Relaxed surfaces of BrF5 (Cmc21)

Miller indices refer to the conventional cell with roughly a = 6.4 Å, b = 7.2 Å, c = 7.7 Å. A slab's termination, or an adsorbate's site, needn't be the most stable one. Unless it was free, the lattice is the bulk crystal's, which may come from another functional.

A (110) slab (6 Br and 30 F atoms), relaxed in r2SCAN+rVV10:
36
Lattice="4.7119 0 0 0 7.7684 0 0 0 27.7015" pbc="T T F"
F 4.488 7.687 7.302
F 1.807 1.34 7.49
F 1.92 6.739 7.557
Br 1.063 0.107 8.518
F 3.607 3.214 8.568
F 0.457 6.379 9.374
F 2.535 0.095 9.549
F 0.906 2.637 9.953
Br 4.3 3.879 10.077
F 2.814 4.846 10.303
F 3.445 2.623 10.867
F 0.123 4.329 11.737
F 4.477 7.528 11.906
F 1.797 1.164 12.261
F 1.9 6.566 12.253
Br 0.991 7.666 13.208
F 2.302 3.75 13.394
F 4.363 2.261 13.717
F 0.349 6.146 13.985
F 2.409 7.635 14.308
Br 3.721 3.782 14.494
F 2.812 2.682 15.448
F 2.915 5.048 15.44
F 0.235 3.644 15.796
F 4.589 0.444 15.964
F 1.267 6.507 16.835
F 1.898 0.962 17.398
Br 0.412 7.763 17.624
F 3.806 6.521 17.749
F 2.177 3.98 18.153
F 4.255 2.494 18.327
F 1.105 7.098 19.134
Br 3.648 3.991 19.183
F 2.791 2.854 20.145
F 2.905 5.224 20.212
F 0.224 3.802 20.4

A (100) slab (8 Br and 40 F atoms), relaxed in r2SCAN+rVV10:
48
Lattice="7.7684 0 0 0 7.0431 0 0 0 26.8583" pbc="T T F"
F 7.441 2.79 7.116
F 3.557 4.253 7.116
F 1.278 1.24 8.257
F 5.162 5.803 8.257
F 6.702 1.053 8.556
F 2.818 5.99 8.556
Br 0.017 2.36 8.81
Br 3.901 4.683 8.81
F 6.276 3.255 9.309
F 2.391 3.788 9.309
F 3.644 1.266 10.113
F 7.529 5.778 10.113
F 0.174 1.695 10.477
F 4.058 5.348 10.477
F 5.165 2.405 11.741
F 1.281 4.639 11.741
Br 3.885 1.183 11.891
F 2.81 2.52 11.94
F 6.695 4.523 11.94
Br 0.001 5.86 11.891
F 2.355 0.204 12.07
F 6.239 6.839 12.07
F 0.074 2.142 13.19
F 3.958 4.901 13.19
F 3.958 1.379 13.668
F 0.074 5.664 13.668
F 6.239 3.317 14.789
F 2.355 3.726 14.789
F 6.695 1.001 14.918
F 2.81 6.042 14.918
Br 0.001 2.339 14.967
Br 3.885 4.704 14.967
F 1.281 1.117 15.117
F 5.165 5.926 15.117
F 4.058 1.827 16.381
F 0.174 5.216 16.381
F 7.529 2.256 16.745
F 3.644 4.787 16.745
F 2.391 0.266 17.549
F 6.276 6.777 17.549
Br 3.901 1.161 18.048
Br 0.017 5.882 18.048
F 2.818 2.468 18.302
F 6.702 4.575 18.302
F 5.162 2.281 18.601
F 1.278 4.762 18.601
F 3.557 0.731 19.743
F 7.441 6.312 19.743

A (221) slab (10 Br and 50 F atoms), relaxed in r2SCAN+rVV10 with the first 24 atoms held:
60
Lattice="4.7119 0 0 0.552 16.2262 0 0 0 25.995" pbc="T T F"
F 0.656 7.377 10.822
Br 4.368 4.832 10.984
F 4.527 0.553 11.431
F 3.413 3.49 11.467
F 2.736 8.572 11.743
F 2.403 15.596 11.676
F 3.08 12.547 12.012
F 0.448 11.043 12.119
F 3.413 5.763 12.151
F 0.737 4.34 12.324
F 1.851 1.643 12.36
Br 0.896 0.222 12.819
F 0.656 14.815 13.063
Br 4.368 12.27 13.224
F 4.527 7.991 13.671
F 3.413 10.928 13.707
F 1.851 6.808 13.916
F 2.736 16.01 13.983
F 2.528 3.759 14.252
F 4.608 2.255 14.36
F 3.413 13.201 14.392
F 1.851 9.082 14.601
F 0.737 11.778 14.564
Br 0.896 7.661 15.059
F 0.536 1.737 6.753
F 2.552 0.62 7.295
F 4.234 13.753 7.284
F 2.527 2.971 7.658
Br 1.522 1.623 8.235
F 1.551 12.632 8.246
F 0.686 0.057 8.654
Br 4.991 13.699 8.897
F 4.111 12.244 9.127
F 0.366 9.303 9.18
F 2.418 8.148 9.433
F 2.716 1.338 9.543
F 3.524 14.505 9.568
F 3.082 5.105 9.764
F 0.458 3.618 9.88
F 2.403 10.428 10.097
Br 1.452 9.011 10.56
F 0.865 13.402 10.586
F 4.812 6.031 15.317
Br 3.781 3.43 15.483
F 4.89 15.905 15.708
F 2.791 2.083 15.885
F 1.65 14.114 16.134
F 2.185 7.221 16.235
F 4.431 9.743 16.417
F 2.808 4.323 16.672
F 2.411 11.278 16.68
F 0.115 2.837 16.817
F 4.211 13.862 17.08
Br 0.776 15.129 17.199
F 2.228 16.177 17.167
Br 3.887 10.966 17.651
F 3.002 9.639 18.287
F 1.536 14.172 18.504
F 0.462 10.422 18.758
F 3.182 11.899 18.985

A (111) slab (6 Br and 30 F atoms), relaxed in r2SCAN+rVV10 with the first 12 atoms held:
36
Lattice="4.7119 0 0 0.552 9.0689 0 0 0 24.9497" pbc="T T F"
F 0.448 4.408 10.958
F 3.08 5.892 11.226
F 4.527 1.067 11.708
F 2.403 8.93 11.653
Br 4.368 5.324 12.332
F 3.413 3.904 12.468
F 0.656 7.831 12.804
F 1.851 1.895 12.878
Br 0.896 0.404 12.972
F 0.737 4.517 13.509
F 3.413 5.938 13.693
F 2.736 8.761 13.991
F 4.229 8.263 6.946
F 0.456 3.419 7.475
F 1.556 6.95 7.587
F 2.466 2.186 7.705
F 4.121 6.323 8.333
Br 4.986 7.797 8.489
F 2.447 4.355 8.679
F 0.595 1.288 8.864
Br 1.437 2.91 8.873
F 3.509 8.389 9.346
F 0.861 7.075 10.05
F 2.628 2.284 10.066
F 4.339 2.133 14.783
F 2.374 3.594 15.474
F 1.643 6.443 15.578
F 4.88 8.284 15.648
Br 3.821 2.953 16.307
F 4.212 5.945 16.448
F 2.871 1.539 16.528
Br 0.778 7.14 16.876
F 2.23 8.168 17.113
F 0.351 2.039 17.218
F 3.134 3.486 17.861
F 1.55 5.879 17.884

A (010) slab (8 Br and 40 F atoms), relaxed in r2SCAN+rVV10:
48
Lattice="7.7684 0 0 0 6.2612 0 0 0 29.4187" pbc="T T F"
F 6.641 0 6.919
F 1.24 0 7.018
F 7.63 1.776 8.12
F 7.63 4.486 8.12
Br 7.734 0 8.247
F 6.194 0 9.251
F 2.453 0 9.554
F 1.219 3.131 10.396
F 6.607 3.131 10.428
Br 3.895 0 10.677
F 3.807 1.786 10.81
F 3.807 4.476 10.81
F 7.685 1.346 11.551
F 7.685 4.915 11.551
Br 0.006 3.131 11.688
F 2.705 0 11.912
F 5.086 0 11.991
F 6.3 3.131 12.773
F 2.367 3.131 13.09
F 1.24 0 14.032
F 6.638 0 13.997
Br 3.879 3.131 14.125
F 3.795 1.349 14.266
F 3.795 4.912 14.266
F 7.679 1.781 15.153
F 7.679 4.48 15.153
Br 7.763 0 15.293
F 2.753 3.131 15.421
F 5.125 3.131 15.386
F 6.251 0 16.328
F 2.415 0 16.646
F 1.202 3.131 17.427
F 6.589 3.131 17.507
Br 3.89 0 17.731
F 3.801 1.785 17.868
F 3.801 4.476 17.868
F 7.691 1.345 18.609
F 7.691 4.916 18.609
Br 0.011 3.131 18.741
F 2.723 0 18.99
F 5.103 0 19.023
F 6.337 3.131 19.865
F 2.309 3.131 20.168
Br 3.85 3.131 21.172
F 3.746 1.355 21.299
F 3.746 4.906 21.299
F 5.124 3.131 22.401
F 2.757 3.131 22.499

A (021) slab (8 Br and 40 F atoms), relaxed in r2SCAN+rVV10 with the first 20 atoms held:
48
Lattice="6.2612 0 0 -3.1306 8.5293 0 0 0 27.4105" pbc="T T F"
F -1.783 7.544 11.634
F 1.783 7.544 11.634
Br 0 7.563 11.794
F 0 5.765 12.143
Br 0 3.036 12.375
F 1.783 2.902 12.466
F 4.478 2.902 12.466
F 0 1.464 13.065
F 3.131 5.593 13.365
F 3.131 0.659 14
F 0 3.627 14.046
F 3.131 7.756 14.345
F -1.347 6.09 14.841
F 1.347 6.09 14.841
Br 3.131 6.109 15.002
F 3.131 4.311 15.35
Br 3.131 1.582 15.582
F 1.347 1.448 15.673
F 4.914 1.448 15.673
F 3.131 0.01 16.273
F 0 0.006 6.899
F 3.131 3.756 7.599
F 0 2.172 7.864
F 1.78 0.486 8.388
F 4.481 0.486 8.388
Br 0 0.535 8.533
F 3.131 7.266 8.909
Br 3.131 4.533 9.207
F -1.342 4.393 9.296
F 1.342 4.393 9.296
F 3.131 2.923 9.811
F 0 7.056 10.158
F 0 2.12 10.807
F 3.131 5.015 10.937
F 3.131 0.684 11.153
F 0 4.119 16.573
F 3.131 2.165 17.268
F 3.131 7.64 17.291
F 0 6.322 17.475
F 1.781 4.67 18.035
F 4.48 4.67 18.035
Br 0 4.7 18.179
F 0 2.934 18.628
Br 0 0.116 18.805
F -1.355 8.495 18.891
F 1.355 8.495 18.891
F 3.131 7.108 19.595
F 0 0.786 20.453

A (201) slab (8 Br and 40 F atoms), relaxed in r2SCAN+rVV10 with the first 21 atoms held:
48
Lattice="7.0431 0 0 3.5216 8.3755 0 0 0 27.3709" pbc="T T F"
F 5.706 4.184 11.305
Br 4.721 8.368 11.539
F 2.184 4.021 11.71
F 2.477 1.132 11.998
F 6.904 2.21 12.433
F 4.566 2.533 12.563
F 8.38 7.787 12.757
Br 5.844 3.596 12.991
F 4.859 7.624 13.162
F 4.566 4.735 13.45
F 7.182 5.813 13.885
F 9.52 6.135 14.015
F 2.184 3.014 14.209
Br 8.242 7.198 14.443
F 5.706 2.851 14.614
F 9.52 8.337 14.902
F 3.382 1.04 15.336
F 1.045 1.363 15.466
F 4.859 6.617 15.661
Br 2.323 2.425 15.895
F 8.38 6.454 16.065
F 4.587 1.235 6.882
F 9.609 8.336 8.213
F 2.326 5.195 8.345
Br 4.813 1.035 8.636
F 6.081 2.298 8.6
F 7.312 7.944 8.591
F 3.433 3.282 9.611
F 8.133 3.642 9.641
F 1.327 0.569 9.857
Br 2.375 4.701 10.053
F 5.287 0.654 10.345
F 8.141 5.877 10.43
F 3.688 6.962 11.007
F 6.015 7.318 11.124
F 8.057 3.54 16.386
F 3.641 4.591 16.577
F 5.893 5.094 17.138
F 5.22 2.147 17.305
Br 4.477 6.048 17.31
F 2.181 1.66 17.533
F 9.796 8.248 17.816
F 5.559 7.285 17.977
Br 6.472 1.568 18.465
F 4.346 5.293 18.921
F 6.44 3.143 19.282
F 5.13 1.165 19.453
F 0.414 0.912 19.793
